Relaxed structures from a DFT study of interstitial H near the interface of SiO2 on 4H-SiC(1-100)

They can include metastable forms and reference structures, such as a clean host or a free molecule. Learned potentials proposed many of the starting structures, and made any amorphous part.

A periodic cell (C80H5O69Si112, charge -1), relaxed in HSE06:
266
Lattice="12.3112 0 0 0 10.0772 0 -0.1149 0.7693 25.09" pbc="T T T"
Si 7.611 5.165 0.19
Si 4.511 5.278 0.182
C 7.753 7.07 0.201
C 1.474 7.176 0.246
C 4.592 7.191 0.161
H 3.017 10.022 0.181
Si 1.463 5.286 0.321
Si 10.732 5.14 0.367
C 10.729 7.032 0.38
Si 6.077 2.688 1.142
Si 3.01 2.781 1.125
C 9.134 4.536 1.136
C 6.059 4.575 1.052
Si 3.04 7.757 1.138
Si 6.151 7.767 1.058
Si 12.278 2.641 1.165
Si 9.166 2.691 1.234
C 12.285 4.528 1.181
C 3.018 4.674 1.189
Si 9.198 7.752 1.208
Si 12.266 7.753 1.196
C 3.025 9.625 1.204
C 9.174 9.648 1.192
C 12.218 9.631 1.204
C 6.149 9.651 1.167
Si 4.573 0.198 2.029
C 1.513 2.081 2.031
C 4.532 2.098 2.004
Si 1.482 0.188 2.051
Si 7.644 0.185 2.097
Si 10.705 0.18 2.105
C 7.611 2.081 2.065
C 10.726 2.074 2.073
Si 6.089 5.213 2.876
Si 9.159 5.206 2.921
C 3.033 7.133 2.921
C 6.128 7.112 2.852
C 12.267 7.095 2.949
Si 3.024 5.246 2.953
Si 12.264 5.194 2.954
C 9.187 7.102 2.953
Si 1.494 2.701 3.817
Si 4.548 2.705 3.798
Si 7.624 2.701 3.823
Si 10.72 2.697 3.834
C 1.492 4.591 3.842
C 4.564 4.596 3.803
C 7.619 4.589 3.797
C 10.706 4.585 3.814
Si 1.493 7.741 3.831
Si 4.582 7.747 3.787
Si 7.641 7.73 3.814
Si 10.727 7.726 3.842
C 1.479 9.629 3.824
C 4.572 9.636 3.805
C 7.643 9.618 3.846
C 10.715 9.615 3.856
Si 3.025 0.179 4.705
Si 6.098 0.182 4.71
Si 9.177 0.176 4.731
Si 12.259 0.179 4.726
C 3.022 2.075 4.695
C 6.087 2.075 4.683
C 9.17 2.073 4.695
C 12.262 2.076 4.702
Si 1.481 5.22 5.619
Si 4.561 5.222 5.584
Si 7.628 5.221 5.582
Si 10.711 5.219 5.596
C 1.487 7.115 5.607
C 4.571 7.119 5.568
C 7.638 7.112 5.583
C 10.721 7.109 5.608
Si 3.017 2.699 6.472
Si 6.09 2.698 6.456
Si 9.169 2.699 6.466
Si 12.25 2.699 6.479
C 3.026 4.591 6.491
C 6.091 4.587 6.457
C 9.173 4.589 6.466
C 12.242 4.59 6.491
Si 3.033 7.737 6.487
Si 6.104 7.74 6.473
Si 9.177 7.737 6.485
Si 12.255 7.737 6.505
C 3.019 9.625 6.478
C 6.1 9.627 6.475
C 9.18 9.624 6.492
C 12.255 9.625 6.494
C 4.559 2.073 7.322
C 7.631 2.073 7.333
C 10.702 2.078 7.343
C 1.473 2.075 7.351
Si 1.481 10.259 7.383
Si 4.559 10.256 7.36
Si 7.639 10.257 7.366
Si 10.717 10.258 7.383
Si 6.088 5.22 8.231
Si 9.172 5.225 8.249
C 6.112 7.112 8.235
Si 3.026 5.217 8.286
Si 12.235 5.218 8.28
C 3.034 7.112 8.267
C 9.175 7.114 8.252
C 12.248 7.112 8.281
Si 1.464 2.692 9.132
Si 4.555 2.701 9.087
Si 7.623 2.699 9.106
Si 10.685 2.711 9.117
C 1.461 4.583 9.144
C 7.624 4.587 9.079
Si 4.593 7.726 9.147
Si 7.642 7.741 9.144
C 4.564 9.61 9.12
C 7.646 9.625 9.133
C 4.581 4.591 9.16
C 10.688 4.601 9.182
Si 1.487 7.739 9.161
Si 10.697 7.734 9.171
C 1.474 9.629 9.16
C 10.716 9.62 9.153
C 3.045 2.07 9.946
C 6.081 2.062 9.941
C 9.155 2.07 9.983
C 12.187 2.101 9.997
Si 3.037 10.241 10.03
Si 6.095 10.258 9.991
Si 9.184 10.264 10.028
Si 12.236 10.257 10.073
Si 7.62 5.223 10.83
Si 1.469 5.213 10.923
C 1.495 7.108 10.927
C 4.644 7.097 10.925
C 7.653 7.123 10.922
Si 4.619 5.201 10.985
Si 10.689 5.236 11
C 10.677 7.125 10.967
H 1.394 1.349 11.198
Si 3.012 2.689 11.745
Si 6.041 2.661 11.7
Si 9.175 2.668 11.758
Si 12.207 2.72 11.82
C 6.192 4.538 11.838
C 9.094 4.549 11.759
C 3.012 4.577 11.755
Si 3.091 7.686 11.78
Si 12.244 7.729 11.794
Si 6.15 7.796 11.828
C 3.062 9.551 11.803
C 6.109 9.667 11.755
C 9.194 9.681 11.815
C 12.238 4.615 11.909
Si 9.15 7.806 11.851
C 12.247 9.575 11.874
C 1.459 1.826 12.192
C 4.537 2.094 12.626
C 7.587 2.108 12.599
Si 7.624 10.324 12.643
C 10.69 2.06 12.675
Si 1.54 10.174 12.711
Si 4.568 10.291 12.67
Si 10.741 10.265 12.776
O 8.676 4.942 13.109
O 3.261 6.921 13.223
O 12.191 7.059 13.287
Si 7.139 4.429 13.503
Si 3.006 5.314 13.464
O 6.385 7.497 13.457
O 8.965 7.564 13.486
Si 0.084 5.471 13.604
H 10.655 2.478 13.689
O 7.335 2.821 13.84
H 4.62 9.802 14.063
Si 3.886 2.827 14.246
O 1.564 5.258 14.179
O 1.709 9.63 14.218
O 7.605 9.729 14.163
O 2.361 2.583 14.323
O 4.137 4.504 14.283
Si 7.659 8.106 14.317
O 10.833 9.815 14.359
O 11.405 5.085 14.824
O 6.65 5.073 14.865
O 4.719 2.258 15.513
Si 1.801 8.981 15.677
O 2.844 7.73 15.772
O 7.692 7.856 15.916
Si 11.227 9.422 15.885
O 0.27 8.525 16.005
Si 11.445 4.699 16.39
Si 6.209 5.187 16.41
O 11.076 3.129 16.496
O 5.191 6.453 16.496
O 9.992 8.714 16.622
O 2.357 10.104 16.721
O 11.562 0.644 16.764
Si 4.057 7.531 16.839
Si 4.401 2.878 16.959
O 3.085 3.811 17.111
O 0.591 4.911 17.096
O 7.628 5.297 17.119
O 4.689 9.029 17.095
O 5.602 3.919 17.217
O 10.311 5.504 17.204
Si 8.539 8.376 17.231
Si 11.767 2.041 17.465
O 1.002 2.41 17.729
Si 3.658 10.167 17.691
Si 1.649 3.892 17.805
O 4.282 1.564 17.915
Si 8.91 5.566 18.004
O 7.801 9.65 17.975
O 3.319 7.113 18.229
O 8.718 7.168 18.337
O 11.089 2.114 18.925
O 8.905 4.396 19.15
O 3.232 9.623 19.164
O 1.877 4.315 19.357
Si 3.364 8.051 19.544
Si 8.03 10.224 19.504
O 9.598 9.818 19.652
O 7.903 1.81 19.781
O 4.828 7.809 20.173
Si 8.578 3.275 20.301
O 11.711 8.19 20.354
Si 11.307 2.176 20.521
O 2.1 7.671 20.451
O 7.025 9.342 20.486
Si 1.244 4.35 20.835
Si 10.686 9.397 20.762
O 0.22 3.109 20.997
O 0.441 5.759 21.006
Si 0.637 7.368 21.049
O 11.541 0.667 21.074
O 9.93 2.819 21.071
Si 6.12 8.098 21.084
O 6.94 6.703 21.259
O 7.798 4.199 21.427
O 2.444 4.159 21.944
O 9.698 8.974 21.961
Si 7.802 5.658 22.164
O 9.241 6.431 22.362
O 5.494 8.367 22.547
O 0.635 7.885 22.569
Si 9.38 7.893 23.081
O 2.924 8.975 23.135
Si 2.729 4.513 23.494
Si 4.462 8.935 23.626
O 7.31 5.471 23.712
Si 1.393 8.785 23.654
O 0.742 10.29 23.698
O 4.075 5.424 23.763
O 4.944 10.501 23.754
O 7.627 0.897 23.878
O 10.472 0.863 23.912
O 1.441 5.417 23.913
O 8.007 8.239 23.922
H 10.669 5.497 24.045
O 10.65 8.112 24.067
Si 11.962 1.027 24.58
Si 6.153 1.118 24.569
Si 9.049 1.202 24.62
O 2.843 3.266 24.567
O -0.111 2.643 24.777
O 5.939 2.725 24.753
O 9.062 2.822 24.823

A periodic cell (C160H9O138Si224, charge +1), relaxed in HSE06:
531
Lattice="12.3112 10.0772 0 -12.3112 10.0772 0 -0.1149 0.7693 25.09" pbc="T T T"
Si -4.682 5.168 0.196
Si 4.532 5.279 0.185
C -4.542 7.073 0.207
C 7.77 7.073 0.21
C -7.7 7.192 0.166
C 4.613 7.192 0.166
H -9.272 10.026 0.187
H 3.044 10.026 0.184
Si -4.684 15.246 0.199
Si 4.532 15.356 0.184
Si 1.484 5.293 0.327
C 1.496 7.183 0.252
Si 1.484 15.369 0.327
C 1.495 17.258 0.253
Si -1.559 5.144 0.367
C -1.565 7.036 0.379
Si -1.559 15.222 0.368
C -1.564 17.113 0.38
Si 3.03 2.785 1.131
C -3.156 4.54 1.142
Si -9.25 7.761 1.139
Si -6.141 7.77 1.062
Si 3.063 7.761 1.139
Si 6.172 7.77 1.063
Si -6.212 12.768 1.147
Si 6.104 12.769 1.147
Si 3.034 12.862 1.129
C -3.156 14.618 1.143
C -6.233 14.654 1.064
C 6.079 14.654 1.062
Si -0.012 2.647 1.171
Si -3.121 2.696 1.241
C -0.007 4.534 1.187
C 3.039 4.678 1.195
Si -3.093 7.756 1.209
Si -0.026 7.758 1.192
Si 9.219 7.756 1.211
C -9.264 9.629 1.21
C -0.072 9.637 1.206
C 3.05 9.629 1.208
C -6.14 9.654 1.173
C -3.116 9.652 1.194
C 6.175 9.654 1.173
C 9.197 9.652 1.198
Si -0.012 12.725 1.167
Si -3.124 12.773 1.236
C -0.006 14.611 1.188
C 3.04 14.754 1.196
Si -0.026 17.835 1.195
C -0.072 19.714 1.21
C 1.534 2.086 2.04
Si -7.714 10.28 2.03
Si 1.505 10.27 2.046
Si 4.6 10.279 2.028
C -7.757 12.178 2.012
C 1.535 12.163 2.035
C 4.558 12.178 2.008
C -1.563 2.079 2.084
Si -10.807 10.27 2.052
Si -4.644 10.266 2.098
Si -1.585 10.262 2.102
Si 7.67 10.266 2.101
Si 10.728 10.262 2.108
C -4.677 12.162 2.074
C -1.565 12.157 2.077
C 7.637 12.162 2.08
Si -6.197 5.217 2.88
Si -3.128 5.21 2.923
Si 6.113 5.217 2.881
C -6.159 7.116 2.861
C 3.059 7.137 2.927
C 6.154 7.116 2.862
Si -3.128 15.289 2.924
C 3.057 17.215 2.928
Si -0.025 5.199 2.955
Si 3.049 5.25 2.955
C -3.101 7.106 2.958
C -0.022 7.1 2.951
Si -0.025 15.277 2.956
Si 3.049 15.328 2.955
C -3.099 17.184 2.961
C -0.022 17.177 2.954
Si -1.566 2.702 3.84
Si 1.516 2.705 3.82
C -4.665 4.593 3.809
C -1.581 4.59 3.822
C 1.515 4.595 3.848
C 4.589 4.599 3.811
Si -4.646 7.734 3.815
Si -1.561 7.73 3.839
Si 1.517 7.745 3.826
Si 7.668 7.735 3.817
Si -7.704 7.752 3.787
Si 4.609 7.75 3.785
C -10.808 9.634 3.83
C -7.713 9.64 3.812
C 1.505 9.634 3.825
C 4.602 9.639 3.808
Si -7.739 12.786 3.801
Si -4.661 12.783 3.828
Si -1.569 12.78 3.832
Si 1.519 12.783 3.812
Si 4.579 12.787 3.794
Si 7.655 12.783 3.835
C -4.665 14.671 3.809
C -1.581 14.667 3.824
C 1.515 14.672 3.849
C 4.589 14.678 3.812
Si -1.56 17.808 3.843
Si 1.516 17.824 3.829
C -4.642 9.622 3.852
C -1.573 9.619 3.858
C 7.672 9.623 3.856
C 10.74 9.619 3.864
Si -0.028 0.184 4.726
C -0.027 2.08 4.715
Si -9.261 10.261 4.701
Si -6.186 10.263 4.709
Si -3.108 10.257 4.73
Si -0.028 10.259 4.716
Si 3.054 10.259 4.693
Si 6.127 10.264 4.71
Si 9.207 10.258 4.738
C -9.265 12.156 4.703
C -6.198 12.157 4.693
C -3.113 12.155 4.71
C -0.027 12.157 4.701
C 3.054 12.155 4.687
C 6.114 12.157 4.696
C 9.203 12.155 4.722
Si -4.653 5.224 5.587
Si -1.574 5.223 5.597
Si 1.506 5.224 5.617
Si 4.59 5.225 5.584
C -7.714 7.124 5.577
C -4.646 7.116 5.593
C -1.566 7.113 5.612
C 1.513 7.118 5.61
C 4.602 7.121 5.574
C 7.67 7.118 5.596
Si -4.652 15.304 5.588
Si -1.574 15.303 5.598
Si 1.507 15.304 5.618
Si 4.59 15.306 5.585
C -1.564 17.192 5.617
C 1.512 17.197 5.614
Si 3.056 12.782 6.445
Si -0.036 2.705 6.483
C -3.108 4.593 6.483
C -0.044 4.594 6.499
C 3.053 4.594 6.496
Si -6.179 7.745 6.473
Si -3.107 7.739 6.486
Si -0.031 7.737 6.498
Si 3.063 7.736 6.477
Si 6.134 7.745 6.473
C -9.265 9.63 6.482
C -6.181 9.632 6.482
C -3.102 9.628 6.5
C -0.031 9.628 6.492
C 3.052 9.625 6.473
C 6.131 9.632 6.484
C 9.214 9.631 6.508
Si -9.27 12.781 6.47
Si -6.19 12.781 6.457
Si -3.112 12.783 6.473
Si -0.036 12.783 6.462
Si 6.124 12.781 6.461
Si 9.209 12.782 6.491
C -6.19 14.668 6.467
C -3.105 14.672 6.487
C -0.043 14.671 6.503
C 3.052 14.673 6.499
C 6.118 14.668 6.469
Si -3.103 17.821 6.492
Si -0.031 17.82 6.504
Si 3.058 17.819 6.482
C -0.03 19.707 6.502
C 1.513 12.148 7.307
C -7.724 12.155 7.326
C 4.583 12.154 7.33
C -1.562 2.088 7.397
C 1.496 2.079 7.358
Si -10.805 10.263 7.374
Si -7.723 10.26 7.352
Si -4.641 10.262 7.366
Si -1.564 10.259 7.379
Si 1.513 10.251 7.354
Si 4.588 10.258 7.351
Si 7.671 10.264 7.37
Si 10.751 10.267 7.396
C -4.647 12.156 7.35
C -1.571 12.161 7.364
C 7.663 12.157 7.352
C -6.171 7.116 8.245
C 6.144 7.118 8.245
Si -6.192 15.303 8.231
Si 6.12 15.302 8.233
Si -3.106 5.226 8.258
Si -0.052 5.223 8.278
Si 3.054 5.22 8.278
C -3.106 7.117 8.264
C -0.039 7.115 8.284
C 3.066 7.112 8.265
Si -3.106 15.311 8.263
Si -0.052 15.305 8.281
Si 3.054 15.303 8.283
C -3.099 17.2 8.273
C -0.039 17.194 8.293
C 3.058 17.194 8.274
Si 1.527 12.773 9.037
Si 1.485 2.7 9.123
C -4.659 4.596 9.095
C 1.487 4.591 9.148
Si -7.691 7.734 9.141
Si -4.639 7.747 9.146
Si 1.518 7.73 9.14
Si 4.621 7.732 9.139
Si 7.673 7.752 9.149
C -7.717 9.616 9.119
C -4.63 9.634 9.14
C 1.509 9.613 9.137
C 4.591 9.618 9.12
C 7.679 9.636 9.143
Si -7.722 12.783 9.074
Si -4.656 12.786 9.113
Si -1.601 12.8 9.123
Si 4.587 12.782 9.082
Si 7.662 12.786 9.115
C -4.655 14.673 9.096
Si -1.562 2.716 9.182
C -1.588 4.608 9.21
C 4.608 4.595 9.166
Si -1.587 7.736 9.172
C -10.812 9.63 9.156
C -1.561 9.625 9.16
C 10.757 9.639 9.177
C -1.58 14.682 9.226
C 1.479 14.656 9.162
C 4.602 14.671 9.171
Si -1.58 17.829 9.186
Si 1.511 17.822 9.152
C -9.261 12.126 9.908
C -0.022 12.101 9.88
C 3.029 12.126 9.926
C 6.104 12.147 9.949
Si -9.252 10.23 10.004
Si -0.02 10.216 10.046
Si 3.055 10.223 10.003
Si -6.185 10.264 9.985
Si -3.094 10.269 10.035
Si 6.127 10.265 9.986
Si 9.216 10.278 10.042
C -6.204 12.147 9.951
C -3.111 12.156 10.013
C 9.193 12.16 10.016
C -0.016 2.105 10.105
Si -0.024 20.358 10.08
Si -4.664 5.237 10.838
H 0.196 12.648 10.811
Si -4.671 15.317 10.837
Si 1.477 5.238 10.913
C -7.648 7.115 10.93
C -4.633 7.138 10.931
C 1.516 7.133 10.925
C 4.663 7.121 10.927
C 7.68 7.137 10.934
Si 1.488 15.312 10.931
C 1.511 17.199 10.935
Si 4.642 5.225 10.973
Si -1.598 5.259 11.015
C -1.603 7.158 10.986
Si -1.613 15.34 11.035
Si 4.65 15.3 10.977
C -1.596 17.228 11.004
Si -9.278 12.782 11.603
Si 3.019 12.789 11.628
C 3.03 4.594 11.735
Si -6.25 12.756 11.699
Si 6.07 12.758 11.694
C -3.196 4.57 11.78
Si 3.106 7.701 11.769
Si -6.136 7.809 11.829
Si -0.032 7.765 11.798
Si 6.173 7.809 11.828
C -9.239 9.572 11.787
C 3.066 9.584 11.792
C -6.175 9.682 11.752
C -3.088 9.705 11.83
C 6.135 9.683 11.753
C 9.221 9.701 11.832
Si -3.119 12.772 11.773
Si 9.207 12.768 11.785
C -6.106 14.628 11.845
C -3.199 14.645 11.785
C 6.204 14.629 11.847
C 3.027 14.668 11.753
Si 3.111 17.78 11.77
Si -0.028 17.867 11.802
Si -0.015 2.758 11.921
C -0.051 4.657 11.926
Si -3.141 7.821 11.866
C -0.019 9.654 11.869
Si -3.143 17.904 11.874
C -0.018 19.72 11.876
C -0.059 14.77 12.017
Si -0.041 12.997 12.495
C 1.614 2.059 12.649
Si -7.721 10.286 12.642
Si 4.593 10.284 12.642
C -7.798 12.175 12.581
C -4.709 12.201 12.621
C 4.511 12.176 12.576
C 7.599 12.203 12.623
C -1.579 2.094 12.709
Si -10.74 10.233 12.687
Si 1.566 10.213 12.709
Si -4.669 10.335 12.657
Si 7.647 10.338 12.66
Si -1.554 10.268 12.796
Si 10.76 10.301 12.79
C 1.623 12.14 12.783
C -1.633 12.164 12.816
O -3.622 4.947 13.133
O -3.619 15.016 13.135
O 3.276 6.932 13.22
O 3.28 17.01 13.225
O -0.077 7.116 13.3
O -0.047 17.262 13.333
Si 2.982 5.342 13.439
O -5.922 7.514 13.457
O 6.384 7.514 13.455
O -3.34 7.577 13.496
Si -5.167 14.524 13.506
Si 7.151 14.526 13.512
Si 3.005 15.424 13.453
O -3.345 17.648 13.502
Si 0.075 5.519 13.613
H -1.648 2.486 13.733
Si 0.099 15.698 13.687
H -1.908 12.455 13.845
O 2.122 2.535 13.928
O -4.99 12.912 13.858
O 7.306 12.913 13.86
H -7.679 9.834 14.047
O 2.205 12.55 14.04
H 4.624 9.842 14.05
Si -8.55 12.866 14.117
Si 3.844 12.862 14.141
O 1.558 5.26 14.179
O -10.577 9.725 14.216
O -4.696 9.738 14.173
O 1.718 9.672 14.22
O 7.607 9.736 14.174
O 1.577 15.334 14.204
O 3.995 4.413 14.309
Si -4.65 8.112 14.33
Si 7.654 8.111 14.331
O 4.02 14.494 14.314
O -1.467 9.795 14.357
O 10.822 9.832 14.36
O -5.699 5.11 14.845
O -0.921 5.116 14.815
O -5.696 15.196 14.834
O -0.9 15.248 14.862
O -8.105 12.179 15.48
O 4.335 12.193 15.493
Si 1.779 8.988 15.682
O 2.8 17.833 15.745
Si 1.772 19.096 15.667
O 2.81 7.733 15.76
O -4.642 7.848 15.922
O 7.659 7.844 15.922
Si -1.11 9.414 15.902
Si -1.122 19.508 15.893
O 0.251 8.531 15.995
O 0.244 18.625 15.961
Si -0.948 4.705 16.382
O -1.248 13.211 16.444
Si -0.934 14.799 16.425
Si -6.182 15.239 16.372
Si 6.129 15.259 16.384
O -1.277 3.123 16.461
O -7.216 6.43 16.458
O 5.104 6.412 16.475
O -2.346 8.703 16.621
O -2.349 18.767 16.609
O -10.009 10.114 16.745
O 2.321 10.109 16.73
O -0.785 10.734 16.75
Si -8.311 7.542 16.832
Si 4.009 7.522 16.847
O 11.516 10.722 16.781
Si -8.091 12.925 16.918
Si 4.257 12.923 16.94
O -6.799 13.867 16.96
O 5.515 13.906 17.022
O 2.98 3.863 17.11
O 0.486 4.941 17.13
O -2.136 5.48 17.132
O -7.672 9.038 17.083
O 4.647 9.021 17.094
O 2.981 13.903 17.085
O -4.828 5.291 17.197
Si -3.8 8.371 17.246
Si 8.507 8.37 17.24
O 0.504 15.018 17.161
O -4.826 15.334 17.19
O -2.13 15.551 17.173
Si -0.602 2.053 17.469
Si -0.598 12.13 17.465
O 0.948 2.437 17.706
Si 3.619 10.148 17.716
Si -8.702 10.161 17.715
O 0.949 12.506 17.724
Si 1.554 3.933 17.843
O 4.219 11.641 17.928
O -8.104 11.653 17.922
Si 1.575 13.994 17.853
Si -3.49 5.549 18.012
O -4.532 9.651 17.971
O 7.784 9.653 17.968
Si -3.506 15.622 18.024
O 3.275 7.107 18.231
O 3.269 17.198 18.217
O -3.636 7.156 18.339
O -3.658 17.229 18.333
O -1.261 2.147 18.93
O -1.278 12.224 18.915
O -3.445 4.378 19.147
O -9.103 9.61 19.183
O 3.199 9.602 19.18
O -3.461 14.457 19.162
O 1.817 4.335 19.38
O 1.86 14.399 19.384
Si -4.301 10.214 19.512
Si 8.016 10.215 19.508
Si -8.968 8.034 19.557
Si 3.341 8.028 19.565
O -2.731 9.799 19.642
O 9.584 9.797 19.642
O -4.432 11.873 19.795
O 7.886 11.875 19.787
O -7.494 7.782 20.154
O 4.815 7.788 20.164
Si -3.769 13.337 20.326
Si 8.552 13.34 20.316
O -0.614 8.181 20.364
O -0.611 18.257 20.364
Si -1.03 2.178 20.533
O 2.082 7.638 20.467
O -5.306 9.324 20.476
O 7.008 9.325 20.473
Si -1.034 12.257 20.52
O 2.086 17.721 20.461
Si -1.641 9.391 20.759
Si -1.64 19.466 20.761
Si 1.21 4.351 20.877
Si 1.223 14.424 20.871
O 0.197 3.101 21.017
O -0.784 10.743 21.043
O 0.197 13.181 20.988
O 0.419 15.83 21.037
O -2.407 2.814 21.085
O 0.405 5.755 21.054
Si 0.616 7.362 21.075
Si -6.206 8.077 21.077
Si 6.11 8.081 21.079
O 11.525 10.739 21.055
O -2.407 12.891 21.082
Si 0.622 17.439 21.07
O -5.381 6.688 21.254
O 6.932 6.689 21.255
O 7.781 14.271 21.437
O -4.536 14.266 21.451
O 2.434 4.155 21.954
O -2.626 8.984 21.965
O 9.685 8.977 21.963
O 2.434 14.223 21.959
Si -4.515 5.656 22.171
Si -4.517 15.733 22.176
O -3.077 6.435 22.361
O -3.077 16.507 22.366
O -6.827 8.355 22.535
O 5.492 8.359 22.54
O 0.633 7.902 22.585
O 0.636 17.97 22.583
Si -2.935 7.896 23.083
O -9.375 8.977 23.139
O 2.939 8.977 23.138
Si -2.933 17.969 23.085
Si 2.742 4.512 23.502
Si 2.743 14.587 23.504
Si -7.837 8.936 23.627
Si 4.477 8.937 23.629
O -4.996 5.473 23.722
Si 1.41 8.795 23.66
O -11.55 10.298 23.703
O 0.765 10.303 23.702
O -5.001 15.553 23.726
Si 1.407 18.869 23.659
O 4.091 5.421 23.768
O -7.343 10.497 23.757
O 4.97 10.499 23.759
O 4.091 15.498 23.768
O 1.459 5.422 23.921
O -4.306 8.241 23.927
O 8.008 8.24 23.93
O -1.818 10.948 23.912
O 10.494 10.946 23.915
O -4.663 10.979 23.879
O 7.651 10.976 23.881
O 1.458 15.496 23.922
H -1.624 5.498 24.046
H -1.623 15.574 24.048
O -1.663 8.115 24.066
O -1.66 18.19 24.067
Si -0.328 1.035 24.583
O 2.858 3.267 24.577
Si -0.329 11.114 24.58
Si -6.138 11.196 24.57
Si 6.178 11.196 24.571
Si -3.241 11.285 24.618
Si 9.072 11.284 24.622
O 2.862 13.342 24.577
O -0.091 2.651 24.785
O -0.091 12.73 24.781
O -6.352 12.803 24.762
O 5.968 12.803 24.761
O -3.23 12.905 24.828
O 9.083 12.903 24.833
